Relaxed point defects in TaSb17Li6O48 (C2/m)

Each is one defect in a periodic cell, named by the atoms that it adds and removes. Nearby atoms may have rearranged, and its site needn't be the most stable one. Unless it was free, the lattice is the bulk crystal's, which may come from another functional.

Ta in place of one Li atom (Li5O48Sb17Ta2, charge +4), loosely relaxed in r2SCAN:
72
Lattice="9.3273 0 0.0099 -0.3254 0 9.323 4.6636 -9.2589 0.005" pbc="T T T"
Li 9.327 -9.218 0.009
Sb 9.327 -6.179 0.01
Sb 4.663 -2.976 0.005
Ta 9.328 -0.198 0.01
O 5.549 -7.695 0.919
O 10.261 -7.654 0.905
O 10.257 -4.7 0.908
O 5.53 -4.613 0.887
O 5.563 -1.555 0.929
O 0.926 -1.476 0.947
O 7.843 -9.233 1.419
O 3.243 -6.175 1.381
O 3.181 -3.082 1.445
O 7.839 -3.099 1.395
O 7.848 -0.003 1.442
O 7.821 -6.17 1.458
Sb 6.976 -7.777 2.406
Sb 11.546 -7.691 2.378
Sb 11.544 -4.662 2.379
Sb 6.978 -4.559 2.387
Sb 6.916 -1.634 2.353
Sb 2.305 -1.457 2.379
O 5.965 -9.24 3.225
O 6.008 -6.167 3.205
O 10.661 -6.176 3.228
O 5.95 -3.122 3.211
O 10.674 -3.056 3.221
O 6 -0.023 3.223
O 12.968 -7.652 3.716
O 3.635 -4.694 3.709
O 8.279 -1.585 3.749
O 8.312 -7.754 3.787
O 8.318 -4.572 3.773
O 3.637 -1.504 3.769
Li 4.5 -9.249 4.667
Sb 4.501 -6.171 4.666
Li 9.165 -6.162 4.671
Li 4.5 -3.106 4.666
Sb 9.165 -3.055 4.67
Sb 4.501 -0.009 4.666
O 10.017 -7.754 5.557
O 5.361 -7.653 5.625
O 5.366 -4.694 5.623
O 10.012 -4.571 5.568
O 0.725 -1.585 5.582
O 5.364 -1.505 5.564
O 12.362 -9.239 6.118
O 2.996 -6.166 6.126
O 7.667 -6.175 6.113
O 3.052 -3.12 6.123
O 7.656 -3.056 6.12
O 3.003 -0.021 6.109
Sb 11.354 -7.776 6.937
Sb 6.784 -7.692 6.962
Sb 6.786 -4.661 6.962
Sb 11.352 -4.562 6.955
Sb 2.086 -1.631 6.979
Sb 6.696 -1.459 6.954
O 10.488 -9.234 7.924
O 10.509 -6.171 7.885
O 5.821 -3.083 7.889
O 10.491 -3.1 7.944
O 1.154 -0.002 7.889
O 5.759 -6.174 7.951
O 8.069 -7.653 8.436
O 12.78 -7.697 8.422
O 8.073 -4.701 8.432
O 3.471 -4.612 8.446
O 3.439 -1.554 8.403
O 8.079 -1.476 8.383
Ta 4.338 -6.232 9.327
Li 9.003 -3.162 9.331

Sb in place of one O atom (Li6O47Sb18Ta, charge +1), loosely relaxed in r2SCAN:
72
Lattice="9.3273 0 0.0099 -0.3254 0 9.323 4.6636 -9.2589 0.005" pbc="T T T"
Sb 4.702 -3.06 0.017
Li 9.394 -3.082 0.045
Li 4.706 -0.02 0.01
O 10.309 -7.655 0.849
O 5.607 -7.821 0.867
O 5.621 -4.57 0.857
O 5.64 -1.617 0.905
O 1.002 -1.451 0.947
O 10.244 -4.657 0.955
O 3.276 -6.185 1.443
O 7.88 -6.16 1.435
O 7.978 -9.238 1.539
O 3.249 -3.054 1.493
O 7.986 -3.105 1.494
O 7.94 -0.049 1.469
Sb 11.671 -7.716 2.242
Sb 2.338 -4.653 2.25
Sb 6.902 -7.778 2.28
Sb 6.948 -4.577 2.254
Sb 6.967 -1.639 2.333
Sb 2.304 -1.449 2.389
O 10.655 -6.177 3.123
O 5.906 -6.128 3.112
O 6.078 -0.029 3.096
O 6.043 -3.142 3.219
O 10.678 -3.104 3.21
O 5.997 -9.237 3.259
O 3.582 -4.656 3.749
O 12.86 -7.654 3.82
O 8.088 -7.48 3.782
O 3.632 -1.572 3.808
O 8.302 -1.607 3.767
O 8.328 -4.711 3.852
Li 6.957 -6.161 4.635
Li 4.553 -3.176 4.638
Li 4.551 -9.257 4.684
Sb 4.404 -6.144 4.692
Sb 9.201 -3.04 4.665
Sb 9.544 -6.393 4.825
Sb 4.651 -0.22 4.789
O 5.544 -7.569 5.485
O 5.64 -4.79 5.451
O 10.181 -4.511 5.538
O 5.542 -1.811 5.538
O 0.793 -1.61 5.563
O 7.771 -0.168 6.087
O 7.818 -6.204 6.243
O 3.142 -5.98 6.161
O 7.789 -3.221 6.174
O 3.115 -3.087 6.175
O 2.958 -0.035 6.207
Sb 11.366 -7.941 6.995
Sb 2.107 -1.631 7.027
Sb 6.829 -1.606 6.976
Sb 6.733 -7.725 7.083
Sb 6.738 -4.727 7.098
Sb 2.178 -4.536 7.108
O 5.766 -6.228 7.887
O 10.446 -5.969 7.932
O 5.831 -3.155 7.874
O 10.45 -3.08 7.905
O 5.768 -0.252 7.864
O 1.134 -0.033 7.875
O 12.719 -7.903 8.443
O 8.137 -1.547 8.445
O 8.123 -7.665 8.461
O 8.042 -4.671 8.522
O 3.466 -4.572 8.543
O 3.409 -1.599 8.5
Li 4.348 -6.215 9.327
Sb 9.054 -6.142 9.318
Ta 9.009 -0.072 9.311

Sb in place of one O atom (Li6O47Sb18Ta, charge +3), loosely relaxed in r2SCAN:
72
Lattice="9.3273 0 0.0099 -0.3254 0 9.323 4.6636 -9.2589 0.005" pbc="T T T"
Sb 9.346 -6.199 0.017
Sb 4.698 -3.075 0.007
Li 9.381 -3.122 0.023
Ta 0.086 -0.084 0.049
Li 4.666 -0.02 0.03
Li 4.73 -6.199 0.056
O 10.324 -7.683 0.833
O 5.633 -4.582 0.828
O 5.64 -7.833 0.903
O 10.29 -4.717 0.888
O 5.655 -1.615 0.859
O 1.023 -1.472 0.95
O 3.272 -6.193 1.478
O 7.885 -6.176 1.456
O 3.246 -3.089 1.493
O 8.004 -3.111 1.483
O 7.946 -0.06 1.454
O 8.003 -9.248 1.584
Sb 11.665 -7.738 2.247
Sb 6.951 -4.571 2.234
Sb 6.931 -7.789 2.327
Sb 2.315 -4.68 2.273
Sb 6.96 -1.65 2.317
Sb 2.335 -1.48 2.411
O 5.919 -6.136 3.114
O 6.068 -0.047 3.079
O 10.608 -6.214 3.153
O 6.033 -3.158 3.205
O 10.661 -3.123 3.211
O 1.372 0 3.28
O 12.886 -7.694 3.786
O 8.104 -7.439 3.849
O 3.519 -4.706 3.824
O 3.641 -1.625 3.826
O 8.269 -1.605 3.786
O 8.329 -4.727 3.866
Li 6.978 -6.003 4.627
Li -0.09 0.001 4.641
Sb 4.429 -6.202 4.651
Li 4.555 -3.213 4.652
Sb 9.176 -3.049 4.666
Sb 4.626 -0.227 4.77
Sb 9.532 -6.422 4.862
O 5.523 -7.602 5.498
O 5.583 -4.811 5.483
O 10.143 -4.565 5.566
O 5.52 -1.801 5.563
O 0.733 -1.613 5.597
O 12.296 -9.173 6.018
O 3.079 -3.114 6.141
O 3.032 -6.175 6.157
O 7.838 -6.188 6.215
O 7.762 -3.153 6.174
O 2.944 -0.042 6.188
Sb 6.789 -1.49 6.95
Sb 2.095 -1.63 7.017
Sb 6.735 -7.72 7.065
Sb 6.746 -4.684 7.1
Sb 2.164 -4.537 7.093
Sb 11.545 -7.773 7.154
O 10.368 -9.217 7.717
O 10.491 -6.173 7.838
O 5.803 -6.206 7.883
O 5.856 -3.092 7.884
O 10.453 -3.104 7.916
O 1.133 -0.03 7.881
O 8.087 -1.41 8.376
O 12.82 -7.794 8.527
O 8.099 -7.687 8.466
O 8.123 -4.698 8.472
O 3.478 -4.613 8.492
O 3.436 -1.608 8.459

Sb in place of one O atom (Li6O47Sb18Ta, charge +5), loosely relaxed in r2SCAN:
72
Lattice="9.3273 0 0.0099 -0.3254 0 9.323 4.6636 -9.2589 0.005" pbc="T T T"
Sb 9.352 -6.202 0.027
Sb 4.709 -3.06 0.02
Li 9.369 -3.13 0.017
Ta 9.366 -0.089 0.021
Li 4.681 -0.017 0.035
Li 4.741 -6.189 0.068
O 5.664 -4.572 0.826
O 5.634 -7.852 0.858
O 10.311 -7.691 0.873
O 10.296 -4.729 0.891
O 5.646 -1.606 0.915
O 0.959 -1.495 0.899
O 3.274 -6.205 1.494
O 7.926 -6.219 1.517
O 3.223 -3.095 1.473
O 8.017 -3.119 1.543
O 7.888 -0.072 1.504
O 3.329 -0.042 1.571
Sb 6.964 -4.595 2.247
Sb 6.911 -7.83 2.269
Sb 11.653 -7.724 2.277
Sb 2.324 -4.689 2.274
Sb 2.25 -1.524 2.336
Sb 6.944 -1.669 2.369
O 5.998 -6.201 3.135
O 10.619 -6.203 3.212
O 10.628 -3.145 3.193
O 5.967 -0.009 3.228
O 6.05 -3.19 3.259
O 1.37 -0.019 3.261
O 12.893 -7.707 3.798
O 3.55 -4.706 3.811
O 3.553 -1.687 3.775
O 8.257 -1.586 3.823
O 8.288 -7.73 3.861
O 8.357 -4.795 3.912
Sb 4.407 -0.203 4.55
Li 4.586 -9.253 4.657
Sb 4.425 -6.208 4.661
Li 6.945 -6.017 4.685
Li 4.566 -3.206 4.666
Sb 9.181 -3.041 4.673
Sb 9.559 -6.35 4.91
O 5.596 -7.588 5.468
O 5.6 -4.815 5.477
O 5.436 -1.53 5.476
O 10.154 -4.568 5.597
O 0.796 -1.613 5.565
O 12.305 -9.14 6.026
O 3.009 -6.177 6.148
O 7.701 -3.098 6.129
O 3.086 -0.001 6.112
O 7.888 -6.183 6.211
O 3.124 -3.129 6.151
Sb 6.745 -1.435 6.912
Sb 2.146 -1.636 6.998
Sb 6.757 -7.696 7.073
Sb 6.744 -4.652 7.107
Sb 2.192 -4.533 7.13
Sb 11.55 -7.759 7.176
O 10.354 -9.185 7.721
O 10.478 -6.172 7.825
O 5.815 -3.038 7.819
O 1.177 -0.038 7.825
O 5.809 -6.189 7.866
O 10.47 -3.088 7.902
O 8.049 -1.388 8.347
O 12.82 -7.772 8.547
O 8.095 -7.689 8.484
O 8.11 -4.692 8.486
O 3.501 -4.615 8.52
O 3.458 -1.587 8.456

Sb in place of one O atom (Li6O47Sb18Ta, charge -1), loosely relaxed in r2SCAN:
72
Lattice="9.3273 0 0.0099 -0.3254 0 9.323 4.6636 -9.2589 0.005" pbc="T T T"
Li 9.351 -9.243 0.015
Ta 4.68 -9.221 0.059
O 0.762 -1.514 0.846
O 10.113 -4.722 0.899
O 5.529 -4.631 0.865
O 5.58 -1.541 0.85
O 5.545 -7.813 1.02
O 10.172 -7.655 1.002
O 3.334 -3.053 1.273
O 7.679 -3.101 1.288
O 12.43 -9.222 1.413
O 3.218 -6.174 1.402
O 7.747 -6.214 1.378
O 3.198 -0.032 1.43
Sb 6.72 -4.643 2.349
Sb 9.459 -3.15 2.263
Sb 6.989 -7.804 2.371
Sb 11.61 -7.626 2.354
Sb 6.746 -1.535 2.357
Sb 2.459 -4.691 2.462
Sb 2.409 -1.486 2.517
O 5.901 -3.087 3.21
O 10.678 -9.191 3.287
O 6.033 -6.248 3.295
O 6.085 -9.172 3.374
O 10.753 -6.227 3.352
O 8.283 -4.573 3.467
O 8.262 -1.608 3.521
O 8.383 -7.733 3.744
O 13.017 -7.687 3.739
O 3.884 -4.755 3.797
O 3.869 -1.419 3.806
Li 9.196 -6.152 4.631
Li 9.163 0.001 4.631
Li 4.541 -3.085 4.744
Sb 9.227 -9.173 4.762
Sb 4.554 -6.265 4.754
Sb 9.359 -3.053 5.044
O 5.329 -7.743 5.717
O 10.007 -7.677 5.692
O 5.368 -4.7 5.681
O 5.358 -1.486 5.677
O 9.919 -4.741 5.925
O 2.824 -3.078 5.946
O 0.591 -1.393 5.937
O 12.255 -9.233 5.995
O 7.617 -6.203 6.029
O 7.665 -9.232 6.11
O 2.994 -6.182 6.101
O 7.639 -3.084 6.124
Sb 11.431 -7.77 7.021
Sb 6.767 -7.663 7.035
Sb 6.745 -4.732 7.018
Sb 6.735 -1.433 7.013
Sb 2.131 -4.593 7.059
Sb 2.144 -1.568 7.066
O 5.903 -3.091 7.923
O 5.97 -9.229 8.037
O 10.499 -9.212 7.953
O 5.868 -6.212 7.989
O 10.611 -6.203 8.024
O 1.293 -3.079 8.012
O 12.843 -7.803 8.339
O 8.147 -4.71 8.342
O 3.622 -4.591 8.261
O 3.642 -1.567 8.254
O 8.122 -1.425 8.326
O 8.197 -7.69 8.366
Li 8.95 -3.043 8.812
Li 4.345 -6.204 9.306
Sb 8.984 -6.216 9.33
Sb 4.382 -3.076 9.267

Sb in place of one O atom (Li6O47Sb18Ta, charge +2, atomic moments summing to 0.9 μB), loosely relaxed in r2SCAN:
72
Lattice="9.3273 0 0.0099 -0.3254 0 9.323 4.6636 -9.2589 0.005" pbc="T T T"
Li 4.698 -6.207 0.025
Sb 4.703 -3.068 0.014
Li 9.381 -3.092 0.029
Ta 0.038 -0.074 0.01
Li 4.69 -0.02 0.015
O 10.311 -7.668 0.846
O 5.628 -4.577 0.846
O 5.622 -7.824 0.874
O 10.273 -4.682 0.915
O 5.656 -1.616 0.877
O 1.007 -1.453 0.946
O 7.885 -6.165 1.445
O 3.274 -6.192 1.463
O 3.25 -3.066 1.495
O 7.999 -3.112 1.498
O 7.943 -0.051 1.467
O 7.987 -9.245 1.554
Sb 11.663 -7.726 2.247
Sb 6.917 -7.782 2.292
Sb 2.33 -4.662 2.257
Sb 6.948 -4.575 2.251
Sb 6.965 -1.645 2.326
Sb 2.317 -1.463 2.399
O 10.629 -6.187 3.131
O 5.911 -6.135 3.111
O 6.069 -0.039 3.089
O 6.035 -3.148 3.213
O 10.668 -3.112 3.209
O 6.011 -9.242 3.264
O 12.86 -7.669 3.815
O 8.102 -7.469 3.807
O 3.552 -4.675 3.783
O 3.633 -1.587 3.82
O 8.286 -1.607 3.778
O 8.328 -4.724 3.866
Li 6.949 -6.144 4.64
Li 4.553 -3.189 4.644
Li 4.562 -9.255 4.668
Sb 4.411 -6.167 4.674
Sb 9.191 -3.044 4.667
Sb 9.531 -6.395 4.835
Sb 4.644 -0.222 4.787
O 5.549 -7.575 5.481
O 5.613 -4.798 5.464
O 5.539 -1.808 5.546
O 10.165 -4.534 5.554
O 0.766 -1.611 5.579
O 7.723 -0.056 6.058
O 7.83 -6.196 6.231
O 3.098 -6.075 6.168
O 7.779 -3.186 6.174
O 3.101 -3.103 6.163
O 2.951 -0.039 6.2
Sb 2.101 -1.632 7.024
Sb 6.811 -1.548 6.965
Sb 11.447 -7.847 7.057
Sb 6.734 -7.724 7.078
Sb 6.744 -4.703 7.094
Sb 2.174 -4.539 7.106
O 5.738 -0.12 7.797
O 5.784 -6.216 7.88
O 10.477 -6.074 7.895
O 5.843 -3.124 7.878
O 10.451 -3.094 7.911
O 1.129 -0.032 7.875
O 8.111 -1.49 8.417
O 12.751 -7.853 8.469
O 8.113 -7.675 8.464
O 8.083 -4.684 8.496
O 3.471 -4.591 8.526
O 3.421 -1.605 8.483
Sb 9.04 -6.168 9.328

Sb in place of one O atom (Li6O47Sb18Ta, charge +4, atomic moments summing to 0.8 μB), loosely relaxed in r2SCAN:
72
Lattice="9.3273 0 0.0099 -0.3254 0 9.323 4.6636 -9.2589 0.005" pbc="T T T"
Sb 9.349 -6.2 0.022
Sb 4.707 -3.068 0.011
Li 9.371 -3.128 0.019
Ta 0.06 -0.094 0.036
Li 4.672 -0.019 0.032
Li 4.738 -6.194 0.063
O 5.648 -4.578 0.825
O 5.634 -7.842 0.876
O 10.321 -7.685 0.851
O 10.296 -4.721 0.888
O 5.653 -1.612 0.886
O 0.992 -1.488 0.927
O 3.275 -6.198 1.487
O 7.906 -6.193 1.487
O 3.243 -3.088 1.492
O 8.01 -3.116 1.522
O 7.918 -0.07 1.482
O 3.326 -0.018 1.559
Sb 6.953 -4.583 2.242
Sb 6.92 -7.812 2.29
Sb 11.662 -7.732 2.261
Sb 2.323 -4.683 2.271
Sb 6.945 -1.66 2.349
Sb 2.297 -1.499 2.378
O 5.959 -6.171 3.123
O 6.021 -0.029 3.146
O 10.614 -6.206 3.177
O 6.037 -3.177 3.234
O 10.652 -3.132 3.208
O 1.361 -0.009 3.26
O 12.89 -7.697 3.792
O 8.191 -7.607 3.843
O 3.534 -4.703 3.819
O 3.607 -1.608 3.81
O 8.259 -1.599 3.808
O 8.342 -4.772 3.894
Li 6.97 -6.062 4.647
Li 4.581 -9.254 4.652
Sb 4.429 -6.202 4.655
Li 4.555 -3.195 4.657
Sb 9.178 -3.045 4.67
Sb 4.524 -0.171 4.679
Sb 9.542 -6.371 4.874
O 5.557 -7.596 5.485
O 5.595 -4.813 5.475
O 5.486 -1.671 5.512
O 10.148 -4.567 5.581
O 0.764 -1.614 5.581
O 12.307 -9.154 6.025
O 3.099 -3.122 6.145
O 7.734 -3.128 6.15
O 3.02 -6.178 6.152
O 7.864 -6.191 6.214
O 3.002 -0.023 6.162
Sb 6.766 -1.462 6.927
Sb 2.118 -1.632 7.008
Sb 6.74 -7.711 7.078
Sb 6.748 -4.671 7.097
Sb 2.179 -4.537 7.113
Sb 11.555 -7.769 7.171
O 10.358 -9.198 7.712
O 10.485 -6.176 7.828
O 5.836 -3.068 7.847
O 5.804 -6.195 7.873
O 10.461 -3.098 7.909
O 1.148 -0.038 7.858
O 8.063 -1.398 8.362
O 12.821 -7.784 8.545
O 8.093 -7.686 8.481
O 8.117 -4.695 8.477
O 3.486 -4.614 8.51
O 3.448 -1.601 8.456

Sb in place of one Li atom (Li5O48Sb18Ta, charge +4), loosely relaxed in r2SCAN:
72
Lattice="9.3273 0 0.0099 -0.3254 0 9.323 4.6636 -9.2589 0.005" pbc="T T T"
Li 9.327 -9.217 0.011
Sb 4.664 -6.179 0.004
Sb 9.327 -6.178 0.009
Li 9.327 -3.159 0.01
O 5.531 -7.706 0.903
O 10.26 -7.654 0.904
O 10.25 -4.697 0.914
O 5.536 -4.618 0.891
O 5.561 -1.558 0.932
O 0.927 -1.477 0.951
O 7.836 -9.233 1.415
O 3.251 -6.169 1.374
O 3.185 -3.078 1.442
O 7.831 -3.104 1.398
O 7.844 -0.018 1.446
O 7.816 -6.167 1.452
Sb 6.959 -7.773 2.389
Sb 11.557 -7.701 2.368
Sb 11.549 -4.655 2.375
Sb 6.987 -4.566 2.397
Sb 6.912 -1.635 2.358
Sb 2.304 -1.456 2.381
O 5.96 -9.238 3.218
O 6.002 -6.163 3.201
O 10.676 -6.181 3.213
O 5.948 -3.129 3.208
O 10.674 -3.056 3.224
O 5.999 -0.021 3.222
O 12.97 -7.652 3.717
O 3.63 -4.691 3.716
O 8.302 -7.751 3.777
O 8.324 -4.577 3.778
O 8.275 -1.589 3.753
O 3.638 -1.498 3.77
Sb 9.165 -9.257 4.672
Li 4.501 -9.248 4.665
Sb 4.501 -6.17 4.667
Li 9.164 -6.171 4.671
Li 4.502 -3.102 4.665
Sb 9.165 -3.055 4.672
O 5.36 -7.654 5.625
O 10.025 -7.75 5.565
O 5.373 -4.69 5.616
O 10.005 -4.579 5.564
O 0.729 -1.588 5.579
O 5.364 -1.499 5.562
O 12.37 -9.237 6.12
O 2.998 -6.163 6.133
O 7.653 -6.179 6.127
O 3.057 -3.128 6.122
O 7.655 -3.054 6.12
O 3.002 -0.021 6.111
Sb 11.341 -4.56 6.944
Sb 11.369 -7.779 6.952
Sb 6.772 -7.699 6.974
Sb 6.781 -4.655 6.968
Sb 2.09 -1.64 6.974
Sb 6.697 -1.451 6.951
O 10.491 -9.234 7.93
O 10.515 -6.167 7.888
O 5.819 -3.077 7.889
O 10.496 -3.103 7.946
O 1.16 -0.02 7.885
O 5.751 -6.17 7.958
O 8.07 -7.654 8.437
O 12.794 -7.705 8.44
O 8.081 -4.696 8.427
O 3.466 -4.618 8.439
O 3.444 -1.558 8.398
O 8.075 -1.478 8.38
Sb 4.338 -2.975 9.327
Ta 9.002 -0.201 9.331

Sb in place of one Li atom (Li5O48Sb18Ta, charge +2), loosely relaxed in r2SCAN:
72
Lattice="9.3273 0 0.0099 -0.3254 0 9.323 4.6636 -9.2589 0.005" pbc="T T T"
O 5.574 -7.811 0.944
O 10.218 -7.674 0.925
O 10.187 -4.674 0.893
O 5.543 -4.568 0.946
O 5.543 -1.602 0.947
O 0.863 -1.466 0.907
O 12.492 -9.227 1.44
O 3.218 -6.163 1.446
O 7.843 -6.201 1.434
O 7.836 -3.076 1.439
O 3.184 -3.083 1.474
O 3.236 -0.02 1.474
Sb 6.923 -7.802 2.347
Sb 11.563 -7.636 2.333
Sb 11.528 -4.704 2.274
Sb 6.96 -4.608 2.288
Sb 6.952 -1.558 2.295
Sb 2.203 -1.473 2.281
O 5.994 -6.185 3.229
O 10.693 -3.09 3.239
O 5.977 0 3.225
O 10.666 -6.15 3.272
O 5.935 -3.091 3.28
O 1.36 -0.024 3.29
O 8.275 -7.69 3.745
O 12.926 -7.742 3.73
O 8.255 -4.561 3.75
O 3.635 -4.651 3.758
O 8.252 -1.605 3.75
O 3.636 -1.534 3.77
Sb 9.167 -9.119 4.671
Sb 4.502 -6.328 4.661
Li 9.166 -6.111 4.669
Sb 4.504 -3.096 4.665
Sb 9.166 -3.084 4.668
Li 9.166 -0.057 4.671
O 5.406 -7.739 5.606
O 10.058 -7.686 5.594
O 5.37 -4.652 5.568
O 10.081 -4.561 5.587
O 0.752 -1.606 5.578
O 5.371 -1.532 5.561
O 3.072 -3.081 6.048
O 7.646 -0.019 6.04
O 7.69 -9.25 6.104
O 3.016 -6.176 6.102
O 7.662 -6.146 6.066
O 7.642 -3.084 6.095
Sb 11.41 -7.796 6.991
Sb 6.769 -7.638 7.005
Sb 11.376 -4.605 7.046
Sb 2.052 -1.555 7.034
Sb 6.806 -1.476 7.046
Sb 6.805 -4.696 7.063
O 5.841 -9.231 7.902
O 5.79 -6.163 7.881
O 10.491 -6.2 7.899
O 5.821 -3.085 7.857
O 10.497 -3.078 7.898
O 5.773 -0.021 7.851
O 12.763 -7.811 8.388
O 8.119 -7.672 8.409
O 8.147 -4.673 8.444
O 3.461 -4.568 8.382
O 3.462 -1.603 8.381
O 8.138 -1.464 8.426
Ta 4.34 -9.214 9.327
Li 4.341 -6.166 9.324
Sb 9.005 -6.203 9.329
Sb 4.34 -3.084 9.326
Li 9.005 -3.074 9.33
Li 4.341 -0.01 9.324

Sb in place of one Li atom (Li5O48Sb18Ta, charge +3, atomic moments summing to 0.9 μB), loosely relaxed in r2SCAN:
72
Lattice="9.3273 0 0.0099 -0.3254 0 9.323 4.6636 -9.2589 0.005" pbc="T T T"
O 10.217 -7.669 0.927
O 10.187 -4.671 0.89
O 5.541 -4.569 0.948
O 5.541 -1.605 0.949
O 0.866 -1.467 0.904
O 5.576 -7.816 0.95
O 3.22 -6.155 1.45
O 7.838 -6.199 1.446
O 7.828 -3.077 1.449
O 12.487 -9.227 1.451
O 3.184 -3.086 1.48
O 3.24 -0.027 1.481
Sb 11.563 -7.631 2.336
Sb 11.525 -4.698 2.272
Sb 6.956 -4.607 2.294
Sb 6.949 -1.558 2.3
Sb 2.2 -1.477 2.279
Sb 6.926 -7.804 2.351
O 5.992 -6.179 3.234
O 10.699 -3.091 3.24
O 5.977 0.001 3.231
O 10.67 -6.142 3.275
O 5.925 -3.089 3.291
O 1.365 -0.029 3.294
O 8.281 -7.702 3.749
O 12.93 -7.725 3.737
O 3.641 -4.646 3.764
O 8.253 -4.562 3.755
O 8.252 -1.607 3.755
O 3.642 -1.541 3.774
Sb 9.167 -9.132 4.67
Sb 4.502 -6.313 4.662
Li 9.166 -6.114 4.669
Sb 4.504 -3.096 4.664
Sb 9.167 -3.086 4.668
Li 9.166 -0.054 4.67
O 5.4 -7.723 5.601
O 10.054 -7.7 5.587
O 5.363 -4.646 5.564
O 10.082 -4.562 5.582
O 0.753 -1.608 5.573
O 5.366 -1.54 5.555
O 3.082 -3.084 6.038
O 7.641 -0.027 6.034
O 7.692 -9.255 6.099
O 3.015 -6.175 6.096
O 7.66 -6.14 6.062
O 7.635 -3.088 6.096
Sb 11.407 -7.802 6.986
Sb 6.77 -7.634 7
Sb 11.379 -4.606 7.042
Sb 2.056 -1.557 7.029
Sb 6.808 -1.479 7.048
Sb 6.809 -4.694 7.067
O 5.821 -3.087 7.85
O 5.768 -0.029 7.845
O 5.846 -9.229 7.889
O 5.788 -6.157 7.877
O 10.495 -6.2 7.889
O 10.504 -3.079 7.888
O 12.758 -7.816 8.385
O 8.117 -7.668 8.409
O 8.148 -4.67 8.447
O 3.463 -4.568 8.379
O 3.464 -1.605 8.38
O 8.139 -1.466 8.426
Ta 4.34 -9.215 9.326
Li 4.341 -6.166 9.324
Sb 9.004 -6.199 9.33
Sb 4.34 -3.086 9.325
Li 9.005 -3.071 9.33
Li 4.34 -0.009 9.325
